Relaxed structures from a DFT study of an adlayer of atomic C on Ru(10-11)

They can include metastable forms and reference structures, such as a clean host or a free molecule. Learned potentials proposed many of the starting structures, and made any amorphous part.

A slab (CRu56), relaxed in rev-vdW-DF2 with the first 28 atoms held:
57
Lattice="9.7555 0 0 -4.8777 9.4871 0 0 0 22.5" pbc="T T F"
Ru 3.493 0 6
Ru 8.371 1.355 6
Ru 3.493 2.711 6
Ru -1.385 4.066 6
Ru 3.493 5.421 6
Ru -1.385 6.777 6
Ru 3.493 8.132 6
Ru 0.866 0 6.343
Ru 5.743 1.355 6.343
Ru 0.866 2.711 6.343
Ru 5.744 4.066 6.343
Ru 0.866 5.421 6.343
Ru 5.744 6.777 6.343
Ru 0.866 8.132 6.343
Ru 7.241 0 8.058
Ru 2.363 1.355 8.058
Ru 7.241 2.711 8.058
Ru 2.363 4.066 8.058
Ru -2.515 5.421 8.058
Ru 2.363 6.777 8.058
Ru -2.515 8.132 8.058
Ru 4.614 0 8.401
Ru -0.264 1.355 8.401
Ru 4.614 2.711 8.401
Ru -0.264 4.066 8.401
Ru 4.614 5.421 8.401
Ru -0.264 6.777 8.401
Ru 4.614 8.132 8.401
Ru 1.242 0.005 10.145
Ru 6.102 1.36 10.141
Ru 1.226 2.718 10.147
Ru 6.107 6.784 10.144
Ru 1.226 8.138 10.141
Ru 6.091 4.071 10.154
Ru 1.216 5.429 10.155
Ru 8.353 0.005 10.47
Ru 3.479 1.367 10.478
Ru 8.352 2.717 10.491
Ru 3.47 4.084 10.482
Ru -1.406 5.414 10.484
Ru 3.474 6.777 10.487
Ru -1.397 8.132 10.476
Ru 4.996 0.005 12.138
Ru 4.98 2.713 12.145
Ru 0.126 4.073 12.142
Ru 5.011 5.429 12.141
Ru 0.105 6.787 12.143
Ru 0.186 1.379 12.2
Ru 5.064 8.118 12.2
Ru 2.398 0.006 12.433
Ru 2.355 2.735 12.441
Ru 7.206 4.063 12.422
Ru 2.331 5.43 12.426
Ru -2.52 6.77 12.442
Ru 7.206 1.418 12.473
Ru 2.331 8.079 12.475
C 8.588 0.003 12.851

A slab (CRu56), relaxed in rev-vdW-DF2 with the first 28 atoms held:
57
Lattice="9.7555 0 0 -4.8777 9.4871 0 0 0 22.5" pbc="T T F"
Ru 3.493 0 6
Ru 8.371 1.355 6
Ru 3.493 2.711 6
Ru -1.385 4.066 6
Ru 3.493 5.421 6
Ru -1.385 6.777 6
Ru 3.493 8.132 6
Ru 0.866 0 6.343
Ru 5.743 1.355 6.343
Ru 0.866 2.711 6.343
Ru 5.744 4.066 6.343
Ru 0.866 5.421 6.343
Ru 5.744 6.777 6.343
Ru 0.866 8.132 6.343
Ru 7.241 0 8.058
Ru 2.363 1.355 8.058
Ru 7.241 2.711 8.058
Ru 2.363 4.066 8.058
Ru -2.515 5.421 8.058
Ru 2.363 6.777 8.058
Ru -2.515 8.132 8.058
Ru 4.614 0 8.401
Ru -0.264 1.355 8.401
Ru 4.614 2.711 8.401
Ru -0.264 4.066 8.401
Ru 4.614 5.421 8.401
Ru -0.264 6.777 8.401
Ru 4.614 8.132 8.401
Ru 6.109 4.07 10.144
Ru 1.228 0.004 10.153
Ru 6.103 1.373 10.151
Ru 1.236 2.704 10.172
Ru 1.234 5.439 10.175
Ru 6.103 6.775 10.15
Ru 1.227 8.138 10.152
Ru 3.488 1.34 10.447
Ru 3.487 6.798 10.444
Ru 8.35 0.005 10.485
Ru -1.387 2.704 10.481
Ru 3.475 4.07 10.479
Ru -1.394 5.436 10.478
Ru -1.405 8.138 10.483
Ru 5.007 0.025 12.14
Ru 0.118 1.306 12.148
Ru 4.992 2.712 12.135
Ru 5 5.432 12.136
Ru 0.113 6.837 12.149
Ru 5.005 8.119 12.136
Ru 0.073 4.074 12.196
Ru 7.226 1.375 12.426
Ru 7.209 4.069 12.414
Ru -2.53 6.767 12.425
Ru 2.335 8.16 12.426
Ru -2.541 9.462 12.431
Ru 2.392 2.612 12.547
Ru 2.396 5.526 12.546
C 1.55 4.072 13.456

A slab (C4Ru56), relaxed in rev-vdW-DF2 with the first 28 atoms held:
60
Lattice="9.7555 0 0 -4.8777 9.4871 0 0 0 22.5" pbc="T T F"
Ru 3.493 0 6
Ru 8.371 1.355 6
Ru 3.493 2.711 6
Ru -1.385 4.066 6
Ru 3.493 5.421 6
Ru -1.385 6.777 6
Ru 3.493 8.132 6
Ru 0.866 0 6.343
Ru 5.743 1.355 6.343
Ru 0.866 2.711 6.343
Ru 5.744 4.066 6.343
Ru 0.866 5.421 6.343
Ru 5.744 6.777 6.343
Ru 0.866 8.132 6.343
Ru 7.241 0 8.058
Ru 2.363 1.355 8.058
Ru 7.241 2.711 8.058
Ru 2.363 4.066 8.058
Ru -2.515 5.421 8.058
Ru 2.363 6.777 8.058
Ru -2.515 8.132 8.058
Ru 4.614 0 8.401
Ru -0.264 1.355 8.401
Ru 4.614 2.711 8.401
Ru -0.264 4.066 8.401
Ru 4.614 5.421 8.401
Ru -0.264 6.777 8.401
Ru 4.614 8.132 8.401
Ru 6.09 1.353 10.131
Ru 1.221 2.718 10.13
Ru 6.099 4.067 10.129
Ru 1.219 5.417 10.132
Ru 6.09 6.78 10.13
Ru 1.224 8.141 10.111
Ru -3.654 9.482 10.111
Ru 3.449 1.359 10.45
Ru 8.342 0.006 10.473
Ru 8.33 2.713 10.458
Ru 3.466 4.07 10.482
Ru -1.425 5.424 10.462
Ru 3.453 6.777 10.451
Ru -1.414 8.135 10.47
Ru 0.152 1.332 12.171
Ru 5.001 2.729 12.183
Ru 5.001 5.407 12.178
Ru 0.151 6.81 12.172
Ru 4.978 8.157 12.189
Ru 0.105 9.469 12.184
Ru 0.119 4.067 12.261
Ru 7.227 1.296 12.464
Ru 2.371 2.75 12.481
Ru 7.25 4.066 12.538
Ru 2.373 5.39 12.48
Ru -2.531 6.847 12.464
Ru 2.344 8.169 12.474
Ru -2.532 9.458 12.473
C 3.733 1.36 12.992
C -1.146 2.592 12.983
C -1.15 5.543 12.968
C 3.733 6.777 12.992

A slab (C4Ru56), relaxed in rev-vdW-DF2 with the first 28 atoms held:
60
Lattice="9.7555 0 0 -4.8777 9.4871 0 0 0 22.5" pbc="T T F"
Ru 3.493 0 6
Ru 8.371 1.355 6
Ru 3.493 2.711 6
Ru -1.385 4.066 6
Ru 3.493 5.421 6
Ru -1.385 6.777 6
Ru 3.493 8.132 6
Ru 0.866 0 6.343
Ru 5.743 1.355 6.343
Ru 0.866 2.711 6.343
Ru 5.744 4.066 6.343
Ru 0.866 5.421 6.343
Ru 5.744 6.777 6.343
Ru 0.866 8.132 6.343
Ru 7.241 0 8.058
Ru 2.363 1.355 8.058
Ru 7.241 2.711 8.058
Ru 2.363 4.066 8.058
Ru -2.515 5.421 8.058
Ru 2.363 6.777 8.058
Ru -2.515 8.132 8.058
Ru 4.614 0 8.401
Ru -0.264 1.355 8.401
Ru 4.614 2.711 8.401
Ru -0.264 4.066 8.401
Ru 4.614 5.421 8.401
Ru -0.264 6.777 8.401
Ru 4.614 8.132 8.401
Ru 6.1 1.356 10.127
Ru 1.219 2.724 10.114
Ru 6.106 4.068 10.107
Ru 1.221 5.408 10.114
Ru 6.1 6.777 10.125
Ru 1.224 8.135 10.141
Ru -3.654 9.483 10.144
Ru 8.339 0 10.463
Ru 3.454 1.358 10.462
Ru 8.344 2.711 10.461
Ru 3.466 4.07 10.467
Ru -1.416 5.428 10.462
Ru 3.448 6.778 10.459
Ru -1.417 8.136 10.459
Ru 0.056 4.069 12.12
Ru 0.139 1.392 12.177
Ru 5.011 2.751 12.18
Ru 5.015 5.386 12.18
Ru 0.144 6.745 12.178
Ru 5.009 0.002 12.255
Ru 5.007 8.129 12.256
Ru 7.231 4.067 12.423
Ru 7.239 1.434 12.474
Ru 2.315 2.779 12.462
Ru 2.316 5.361 12.464
Ru -2.512 6.706 12.475
Ru 2.4 8.145 12.545
Ru -2.475 9.478 12.549
C 8.625 0.119 12.992
C 3.725 1.473 12.955
C 3.73 6.66 12.962
C -1.129 8.016 12.998

A slab (C5Ru56), relaxed in rev-vdW-DF2 with the first 28 atoms held:
61
Lattice="9.7555 0 0 -4.8777 9.4871 0 0 0 22.5" pbc="T T F"
Ru 3.493 0 6
Ru 8.371 1.355 6
Ru 3.493 2.711 6
Ru -1.385 4.066 6
Ru 3.493 5.421 6
Ru -1.385 6.777 6
Ru 3.493 8.132 6
Ru 0.866 0 6.343
Ru 5.743 1.355 6.343
Ru 0.866 2.711 6.343
Ru 5.744 4.066 6.343
Ru 0.866 5.421 6.343
Ru 5.744 6.777 6.343
Ru 0.866 8.132 6.343
Ru 7.241 0 8.058
Ru 2.363 1.355 8.058
Ru 7.241 2.711 8.058
Ru 2.363 4.066 8.058
Ru -2.515 5.421 8.058
Ru 2.363 6.777 8.058
Ru -2.515 8.132 8.058
Ru 4.614 0 8.401
Ru -0.264 1.355 8.401
Ru 4.614 2.711 8.401
Ru -0.264 4.066 8.401
Ru 4.614 5.421 8.401
Ru -0.264 6.777 8.401
Ru 4.614 8.132 8.401
Ru 1.228 0 10.092
Ru 6.102 1.351 10.12
Ru 1.22 2.711 10.133
Ru 6.102 4.067 10.132
Ru 1.219 5.423 10.135
Ru 6.1 6.783 10.122
Ru 1.227 8.134 10.091
Ru 3.451 1.357 10.44
Ru 3.455 6.78 10.441
Ru 8.344 0.006 10.46
Ru 8.332 2.715 10.455
Ru 3.463 4.069 10.481
Ru -1.42 5.42 10.459
Ru -1.411 8.136 10.456
Ru 0.133 1.327 12.166
Ru 5.012 5.487 12.249
Ru 0.129 6.813 12.166
Ru 4.97 8.158 12.173
Ru 0.1 9.47 12.166
Ru 5.014 2.647 12.252
Ru 0.112 4.065 12.258
Ru 7.244 1.291 12.468
Ru 2.383 2.661 12.536
Ru 7.274 4.065 12.546
Ru 2.383 5.477 12.537
Ru -2.515 6.853 12.468
Ru 2.329 8.185 12.458
Ru -2.542 9.435 12.46
C 3.757 4.068 12.849
C -1.134 2.598 13.008
C -1.142 5.536 12.993
C 3.73 1.214 13.071
C 3.729 6.921 13.071

A slab (C5Ru56), relaxed in rev-vdW-DF2 with the first 28 atoms held:
61
Lattice="9.7555 0 0 -4.8777 9.4871 0 0 0 22.5" pbc="T T F"
Ru 3.493 0 6
Ru 8.371 1.355 6
Ru 3.493 2.711 6
Ru -1.385 4.066 6
Ru 3.493 5.421 6
Ru -1.385 6.777 6
Ru 3.493 8.132 6
Ru 0.866 0 6.343
Ru 5.743 1.355 6.343
Ru 0.866 2.711 6.343
Ru 5.744 4.066 6.343
Ru 0.866 5.421 6.343
Ru 5.744 6.777 6.343
Ru 0.866 8.132 6.343
Ru 7.241 0 8.058
Ru 2.363 1.355 8.058
Ru 7.241 2.711 8.058
Ru 2.363 4.066 8.058
Ru -2.515 5.421 8.058
Ru 2.363 6.777 8.058
Ru -2.515 8.132 8.058
Ru 4.614 0 8.401
Ru -0.264 1.355 8.401
Ru 4.614 2.711 8.401
Ru -0.264 4.066 8.401
Ru 4.614 5.421 8.401
Ru -0.264 6.777 8.401
Ru 4.614 8.132 8.401
Ru 1.224 0.01 10.122
Ru 6.101 1.353 10.109
Ru 1.221 2.709 10.116
Ru 6.101 4.07 10.114
Ru 1.224 5.425 10.11
Ru 6.102 6.77 10.12
Ru 1.21 8.131 10.138
Ru 8.329 2.713 10.447
Ru 3.454 4.068 10.446
Ru 8.33 0.007 10.454
Ru 3.47 1.363 10.468
Ru -1.409 5.423 10.466
Ru 3.455 6.777 10.459
Ru -1.424 8.134 10.45
Ru 4.975 0.031 12.183
Ru 5.008 2.699 12.163
Ru 0.131 4.088 12.166
Ru 0.101 6.752 12.176
Ru 5.02 8.138 12.245
Ru 0.113 1.381 12.255
Ru 4.995 5.398 12.254
Ru 2.374 0.04 12.479
Ru 7.238 1.402 12.521
Ru 2.375 2.654 12.471
Ru 7.247 4.127 12.468
Ru 2.364 5.378 12.527
Ru -2.502 6.744 12.479
Ru 2.371 8.14 12.525
C 8.612 0.021 12.993
C -1.127 2.859 13.047
C 3.731 6.762 12.972
C -1.132 8.135 13
C 3.746 3.923 13.056

A slab (C5Ru56), relaxed in rev-vdW-DF2 with the first 28 atoms held:
61
Lattice="9.7555 0 0 -4.8777 9.4871 0 0 0 22.5" pbc="T T F"
Ru 3.493 0 6
Ru 8.371 1.355 6
Ru 3.493 2.711 6
Ru -1.385 4.066 6
Ru 3.493 5.421 6
Ru -1.385 6.777 6
Ru 3.493 8.132 6
Ru 0.866 0 6.343
Ru 5.743 1.355 6.343
Ru 0.866 2.711 6.343
Ru 5.744 4.066 6.343
Ru 0.866 5.421 6.343
Ru 5.744 6.777 6.343
Ru 0.866 8.132 6.343
Ru 7.241 0 8.058
Ru 2.363 1.355 8.058
Ru 7.241 2.711 8.058
Ru 2.363 4.066 8.058
Ru -2.515 5.421 8.058
Ru 2.363 6.777 8.058
Ru -2.515 8.132 8.058
Ru 4.614 0 8.401
Ru -0.264 1.355 8.401
Ru 4.614 2.711 8.401
Ru -0.264 4.066 8.401
Ru 4.614 5.421 8.401
Ru -0.264 6.777 8.401
Ru 4.614 8.132 8.401
Ru 6.105 1.354 10.149
Ru 1.218 2.712 10.127
Ru 6.104 4.069 10.148
Ru 1.204 5.425 10.117
Ru 6.107 6.782 10.105
Ru 1.23 8.131 10.105
Ru -3.671 9.485 10.118
Ru -1.42 5.44 10.429
Ru 3.456 9.475 10.425
Ru 3.47 1.364 10.46
Ru 8.343 2.713 10.475
Ru 3.474 4.065 10.469
Ru 3.463 6.777 10.465
Ru -1.413 8.137 10.468
Ru 0.114 1.368 12.171
Ru 0.114 4.057 12.166
Ru 4.996 5.49 12.17
Ru 0.101 6.814 12.184
Ru 4.982 8.098 12.178
Ru 0.118 9.429 12.166
Ru 4.958 2.708 12.343
Ru 2.317 5.507 12.446
Ru -2.558 9.413 12.445
Ru 2.342 2.709 12.52
Ru -2.533 6.812 12.462
Ru 2.346 8.103 12.461
Ru 7.288 1.343 12.596
Ru 7.289 4.087 12.599
C 3.686 4.205 12.935
C 3.689 1.216 12.959
C -1.101 5.468 13.03
C 3.779 9.445 13.026
C 6.469 2.716 13.638

A slab (C5Ru56), relaxed in rev-vdW-DF2 with the first 28 atoms held:
61
Lattice="9.7555 0 0 -4.8777 9.4871 0 0 0 22.5" pbc="T T F"
Ru 3.493 0 6
Ru 8.371 1.355 6
Ru 3.493 2.711 6
Ru -1.385 4.066 6
Ru 3.493 5.421 6
Ru -1.385 6.777 6
Ru 3.493 8.132 6
Ru 0.866 0 6.343
Ru 5.743 1.355 6.343
Ru 0.866 2.711 6.343
Ru 5.744 4.066 6.343
Ru 0.866 5.421 6.343
Ru 5.744 6.777 6.343
Ru 0.866 8.132 6.343
Ru 7.241 0 8.058
Ru 2.363 1.355 8.058
Ru 7.241 2.711 8.058
Ru 2.363 4.066 8.058
Ru -2.515 5.421 8.058
Ru 2.363 6.777 8.058
Ru -2.515 8.132 8.058
Ru 4.614 0 8.401
Ru -0.264 1.355 8.401
Ru 4.614 2.711 8.401
Ru -0.264 4.066 8.401
Ru 4.614 5.421 8.401
Ru -0.264 6.777 8.401
Ru 4.614 8.132 8.401
Ru 6.097 1.358 10.146
Ru 1.213 2.719 10.116
Ru 6.104 4.065 10.123
Ru 1.226 5.418 10.127
Ru 6.087 6.781 10.121
Ru 1.223 8.137 10.13
Ru -3.657 9.483 10.108
Ru 8.332 2.731 10.437
Ru 3.462 6.766 10.428
Ru 8.339 0.002 10.471
Ru 3.472 1.355 10.459
Ru 3.466 4.07 10.474
Ru -1.424 5.421 10.456
Ru -1.406 8.131 10.466
Ru 0.134 1.336 12.157
Ru 4.971 2.769 12.177
Ru 5.011 5.402 12.169
Ru 0.136 6.75 12.159
Ru 4.973 8.149 12.18
Ru 0.121 4.084 12.258
Ru 0.065 9.46 12.256
Ru 2.341 2.772 12.461
Ru 7.256 4.072 12.528
Ru 2.381 5.382 12.476
Ru -2.533 6.848 12.452
Ru -2.556 9.449 12.455
Ru 7.267 1.343 12.577
Ru 2.368 8.1 12.591
C 3.677 1.392 12.942
C -1.092 2.633 13.024
C -1.169 5.546 13.021
C 3.788 6.732 13.028
C 1.495 9.466 13.599

A slab (C7Ru56), relaxed in rev-vdW-DF2 with the first 28 atoms held:
63
Lattice="9.7555 0 0 -4.8777 9.4871 0 0 0 22.5" pbc="T T F"
Ru 3.493 0 6
Ru 8.371 1.355 6
Ru 3.493 2.711 6
Ru -1.385 4.066 6
Ru 3.493 5.421 6
Ru -1.385 6.777 6
Ru 3.493 8.132 6
Ru 0.866 0 6.343
Ru 5.743 1.355 6.343
Ru 0.866 2.711 6.343
Ru 5.744 4.066 6.343
Ru 0.866 5.421 6.343
Ru 5.744 6.777 6.343
Ru 0.866 8.132 6.343
Ru 7.241 0 8.058
Ru 2.363 1.355 8.058
Ru 7.241 2.711 8.058
Ru 2.363 4.066 8.058
Ru -2.515 5.421 8.058
Ru 2.363 6.777 8.058
Ru -2.515 8.132 8.058
Ru 4.614 0 8.401
Ru -0.264 1.355 8.401
Ru 4.614 2.711 8.401
Ru -0.264 4.066 8.401
Ru 4.614 5.421 8.401
Ru -0.264 6.777 8.401
Ru 4.614 8.132 8.401
Ru 1.214 0.003 10.117
Ru 6.106 1.357 10.13
Ru 1.213 2.708 10.12
Ru 6.099 4.071 10.117
Ru 1.222 5.42 10.11
Ru 6.099 6.779 10.111
Ru 1.22 8.128 10.116
Ru 8.332 0.014 10.433
Ru 8.334 2.696 10.432
Ru 3.479 4.053 10.43
Ru -1.399 8.148 10.431
Ru 3.457 1.355 10.454
Ru -1.405 5.423 10.462
Ru 3.473 6.777 10.462
Ru 0.098 4.043 12.146
Ru 4.98 8.154 12.145
Ru 5.003 0.029 12.233
Ru 0.116 1.355 12.238
Ru 4.995 2.675 12.227
Ru 4.941 5.445 12.235
Ru 0.064 6.763 12.229
Ru 2.381 0.004 12.523
Ru 7.29 1.356 12.532
Ru 2.374 2.702 12.519
Ru 2.324 5.421 12.546
Ru 7.26 4.078 12.563
Ru -2.542 6.779 12.552
Ru 2.387 8.126 12.572
C 3.722 4.111 12.98
C -1.152 8.085 13.009
C 3.747 1.354 13.074
C -1.095 2.788 13.078
C 3.789 9.411 13.084
C 6.37 5.433 13.6
C 1.499 6.767 13.602

A slab (C7Ru56), relaxed in rev-vdW-DF2 with the first 28 atoms held:
63
Lattice="9.7555 0 0 -4.8777 9.4871 0 0 0 22.5" pbc="T T F"
Ru 3.493 0 6
Ru 8.371 1.355 6
Ru 3.493 2.711 6
Ru -1.385 4.066 6
Ru 3.493 5.421 6
Ru -1.385 6.777 6
Ru 3.493 8.132 6
Ru 0.866 0 6.343
Ru 5.743 1.355 6.343
Ru 0.866 2.711 6.343
Ru 5.744 4.066 6.343
Ru 0.866 5.421 6.343
Ru 5.744 6.777 6.343
Ru 0.866 8.132 6.343
Ru 7.241 0 8.058
Ru 2.363 1.355 8.058
Ru 7.241 2.711 8.058
Ru 2.363 4.066 8.058
Ru -2.515 5.421 8.058
Ru 2.363 6.777 8.058
Ru -2.515 8.132 8.058
Ru 4.614 0 8.401
Ru -0.264 1.355 8.401
Ru 4.614 2.711 8.401
Ru -0.264 4.066 8.401
Ru 4.614 5.421 8.401
Ru -0.264 6.777 8.401
Ru 4.614 8.132 8.401
Ru 1.226 0.003 10.135
Ru 6.108 1.358 10.114
Ru 1.229 2.71 10.136
Ru 6.09 4.066 10.12
Ru 1.226 5.423 10.123
Ru 6.104 6.777 10.124
Ru 1.211 8.135 10.121
Ru 8.345 0.022 10.429
Ru 8.352 2.692 10.432
Ru 3.487 4.08 10.407
Ru -1.392 8.125 10.412
Ru 3.47 1.356 10.467
Ru -1.409 5.412 10.463
Ru 3.469 6.787 10.469
Ru 0.092 4.058 12.149
Ru 4.969 8.144 12.147
Ru 4.975 0.055 12.162
Ru 4.974 2.663 12.156
Ru 4.935 5.464 12.242
Ru 0.057 6.737 12.237
Ru 0.084 1.353 12.34
Ru 7.237 1.358 12.507
Ru 7.235 4.101 12.546
Ru 2.377 0.013 12.566
Ru 2.385 2.703 12.566
Ru 2.351 5.399 12.557
Ru -2.531 6.807 12.56
Ru 2.361 8.107 12.551
C -1.158 2.816 13.049
C 3.773 4.029 13.011
C -1.105 8.176 13.002
C 3.718 9.387 13.063
C 6.368 5.46 13.598
C 1.486 6.742 13.591
C 1.596 1.363 13.664

A slab (C7Ru56), relaxed in rev-vdW-DF2 with the first 28 atoms held:
63
Lattice="9.7555 0 0 -4.8777 9.4871 0 0 0 22.5" pbc="T T F"
Ru 3.493 0 6
Ru 8.371 1.355 6
Ru 3.493 2.711 6
Ru -1.385 4.066 6
Ru 3.493 5.421 6
Ru -1.385 6.777 6
Ru 3.493 8.132 6
Ru 0.866 0 6.343
Ru 5.743 1.355 6.343
Ru 0.866 2.711 6.343
Ru 5.744 4.066 6.343
Ru 0.866 5.421 6.343
Ru 5.744 6.777 6.343
Ru 0.866 8.132 6.343
Ru 7.241 0 8.058
Ru 2.363 1.355 8.058
Ru 7.241 2.711 8.058
Ru 2.363 4.066 8.058
Ru -2.515 5.421 8.058
Ru 2.363 6.777 8.058
Ru -2.515 8.132 8.058
Ru 4.614 0 8.401
Ru -0.264 1.355 8.401
Ru 4.614 2.711 8.401
Ru -0.264 4.066 8.401
Ru 4.614 5.421 8.401
Ru -0.264 6.777 8.401
Ru 4.614 8.132 8.401
Ru 6.098 1.356 10.12
Ru 1.212 2.708 10.123
Ru 6.091 4.08 10.113
Ru 1.226 5.418 10.109
Ru 6.098 6.769 10.12
Ru 1.228 8.133 10.115
Ru -3.668 9.486 10.135
Ru 8.33 0.021 10.433
Ru 3.449 4.047 10.418
Ru -1.407 5.405 10.446
Ru 3.456 1.361 10.453
Ru 8.333 2.714 10.45
Ru 3.466 6.777 10.468
Ru -1.411 8.13 10.469
Ru 5.017 0.058 12.23
Ru 0.119 1.387 12.238
Ru 5.013 2.728 12.229
Ru 0.116 4.045 12.154
Ru 4.951 5.417 12.238
Ru 0.13 6.723 12.212
Ru 4.984 8.12 12.233
Ru 7.277 4.075 12.449
Ru 2.401 0.053 12.52
Ru 7.284 1.387 12.542
Ru 2.406 2.716 12.536
Ru -2.473 6.693 12.516
Ru 2.337 5.391 12.566
Ru 2.362 8.133 12.569
C -1.136 8.085 12.849
C 3.767 9.456 13.014
C 3.777 1.363 13.098
C -1.121 2.832 13.116
C 3.768 4.11 13.091
C 5.648 6.768 13.466
C 1.543 6.769 13.624

A slab (C7Ru56), relaxed in rev-vdW-DF2 with the first 28 atoms held:
63
Lattice="9.7555 0 0 -4.8777 9.4871 0 0 0 22.5" pbc="T T F"
Ru 3.493 0 6
Ru 8.371 1.355 6
Ru 3.493 2.711 6
Ru -1.385 4.066 6
Ru 3.493 5.421 6
Ru -1.385 6.777 6
Ru 3.493 8.132 6
Ru 0.866 0 6.343
Ru 5.743 1.355 6.343
Ru 0.866 2.711 6.343
Ru 5.744 4.066 6.343
Ru 0.866 5.421 6.343
Ru 5.744 6.777 6.343
Ru 0.866 8.132 6.343
Ru 7.241 0 8.058
Ru 2.363 1.355 8.058
Ru 7.241 2.711 8.058
Ru 2.363 4.066 8.058
Ru -2.515 5.421 8.058
Ru 2.363 6.777 8.058
Ru -2.515 8.132 8.058
Ru 4.614 0 8.401
Ru -0.264 1.355 8.401
Ru 4.614 2.711 8.401
Ru -0.264 4.066 8.401
Ru 4.614 5.421 8.401
Ru -0.264 6.777 8.401
Ru 4.614 8.132 8.401
Ru 1.218 0.001 10.108
Ru 6.096 1.357 10.108
Ru 1.218 2.712 10.109
Ru 6.095 4.067 10.108
Ru 1.218 5.422 10.108
Ru 6.096 6.778 10.109
Ru 1.218 8.133 10.109
Ru 8.334 0.002 10.444
Ru 3.456 1.357 10.444
Ru 8.334 2.712 10.443
Ru 3.456 4.068 10.444
Ru -1.421 5.423 10.444
Ru 3.456 6.778 10.443
Ru -1.421 8.134 10.443
Ru 4.995 0.003 12.235
Ru 0.117 1.362 12.235
Ru 4.995 2.715 12.235
Ru 0.117 4.068 12.235
Ru 4.995 5.427 12.235
Ru 0.117 6.784 12.235
Ru 4.995 8.135 12.235
Ru 2.384 0.001 12.523
Ru 7.262 1.358 12.523
Ru 2.384 2.712 12.524
Ru 7.261 4.066 12.523
Ru 2.383 5.423 12.523
Ru -2.494 6.78 12.524
Ru 2.384 8.133 12.524
C 8.635 0.002 13.04
C 3.757 1.357 13.042
C -1.123 2.712 13.05
C 3.756 4.068 13.042
C -1.121 5.423 13.036
C 3.755 6.778 13.046
C -1.122 8.134 13.048

A slab (C9Ru56), relaxed in rev-vdW-DF2 with the first 28 atoms held:
65
Lattice="9.7555 0 0 -4.8777 9.4871 0 0 0 22.5" pbc="T T F"
Ru 3.493 0 6
Ru 8.371 1.355 6
Ru 3.493 2.711 6
Ru -1.385 4.066 6
Ru 3.493 5.421 6
Ru -1.385 6.777 6
Ru 3.493 8.132 6
Ru 0.866 0 6.343
Ru 5.743 1.355 6.343
Ru 0.866 2.711 6.343
Ru 5.744 4.066 6.343
Ru 0.866 5.421 6.343
Ru 5.744 6.777 6.343
Ru 0.866 8.132 6.343
Ru 7.241 0 8.058
Ru 2.363 1.355 8.058
Ru 7.241 2.711 8.058
Ru 2.363 4.066 8.058
Ru -2.515 5.421 8.058
Ru 2.363 6.777 8.058
Ru -2.515 8.132 8.058
Ru 4.614 0 8.401
Ru -0.264 1.355 8.401
Ru 4.614 2.711 8.401
Ru -0.264 4.066 8.401
Ru 4.614 5.421 8.401
Ru -0.264 6.777 8.401
Ru 4.614 8.132 8.401
Ru 6.091 1.365 10.115
Ru 1.224 2.707 10.121
Ru 6.074 4.067 10.14
Ru 1.22 5.426 10.118
Ru 6.091 6.769 10.115
Ru 1.227 8.146 10.139
Ru -3.65 9.473 10.137
Ru 8.337 0.036 10.42
Ru 8.327 2.723 10.444
Ru 3.44 4.067 10.389
Ru -1.429 5.411 10.446
Ru -1.416 8.099 10.422
Ru 3.462 1.348 10.461
Ru 3.464 6.783 10.463
Ru 4.981 0.016 12.184
Ru 4.954 2.692 12.22
Ru 0.142 4.061 12.21
Ru 4.953 5.444 12.225
Ru 4.975 8.114 12.176
Ru 0.15 1.375 12.278
Ru 0.149 6.763 12.269
Ru 7.28 4.068 12.484
Ru 2.398 0.05 12.553
Ru 7.304 1.366 12.611
Ru 2.372 2.727 12.589
Ru 2.365 5.407 12.581
Ru -2.454 6.774 12.615
Ru 2.397 8.085 12.56
C -1.113 2.746 13.042
C 3.787 4.071 13.05
C -1.111 5.392 13.023
C -1.118 8.225 12.986
C 3.76 9.4 12.98
C 5.587 1.353 13.455
C 5.589 6.791 13.46
C 1.635 1.354 13.685
C 1.635 6.781 13.683

A slab (C9Ru56), relaxed in rev-vdW-DF2 with the first 28 atoms held:
65
Lattice="9.7555 0 0 -4.8777 9.4871 0 0 0 22.5" pbc="T T F"
Ru 3.493 0 6
Ru 8.371 1.355 6
Ru 3.493 2.711 6
Ru -1.385 4.066 6
Ru 3.493 5.421 6
Ru -1.385 6.777 6
Ru 3.493 8.132 6
Ru 0.866 0 6.343
Ru 5.743 1.355 6.343
Ru 0.866 2.711 6.343
Ru 5.744 4.066 6.343
Ru 0.866 5.421 6.343
Ru 5.744 6.777 6.343
Ru 0.866 8.132 6.343
Ru 7.241 0 8.058
Ru 2.363 1.355 8.058
Ru 7.241 2.711 8.058
Ru 2.363 4.066 8.058
Ru -2.515 5.421 8.058
Ru 2.363 6.777 8.058
Ru -2.515 8.132 8.058
Ru 4.614 0 8.401
Ru -0.264 1.355 8.401
Ru 4.614 2.711 8.401
Ru -0.264 4.066 8.401
Ru 4.614 5.421 8.401
Ru -0.264 6.777 8.401
Ru 4.614 8.132 8.401
Ru 6.128 1.366 10.101
Ru 1.245 2.706 10.098
Ru 6.094 4.052 10.134
Ru 1.234 5.433 10.119
Ru 6.11 6.776 10.11
Ru 1.226 8.149 10.119
Ru -3.614 9.474 10.118
Ru 3.542 1.363 10.405
Ru 3.469 4.126 10.419
Ru -1.404 5.417 10.449
Ru 3.475 6.775 10.445
Ru -1.404 8.098 10.417
Ru 8.381 0.011 10.486
Ru -1.406 2.74 10.451
C 2.158 1.93 11.726
Ru 4.983 5.42 12.233
Ru 0.143 6.793 12.216
Ru 5.032 8.031 12.226
Ru 0.088 9.485 12.215
Ru 4.854 2.707 12.279
Ru 0.175 4.108 12.277
Ru 0.217 1.467 12.392
Ru 7.261 4.133 12.508
Ru 2.413 5.383 12.532
Ru -2.472 6.842 12.527
Ru 2.402 8.035 12.522
C 8.636 0 12.6
Ru 7.267 1.413 12.607
Ru 2.376 0.076 12.765
C -1.144 2.794 13.012
C -1.097 5.447 12.993
C 3.769 6.775 13.15
C -1.091 8.2 13.069
C 3.838 4.059 13.228
Ru 2.321 2.793 13.421
C 5.6 1.351 13.473
C 1.5 1.107 14.053
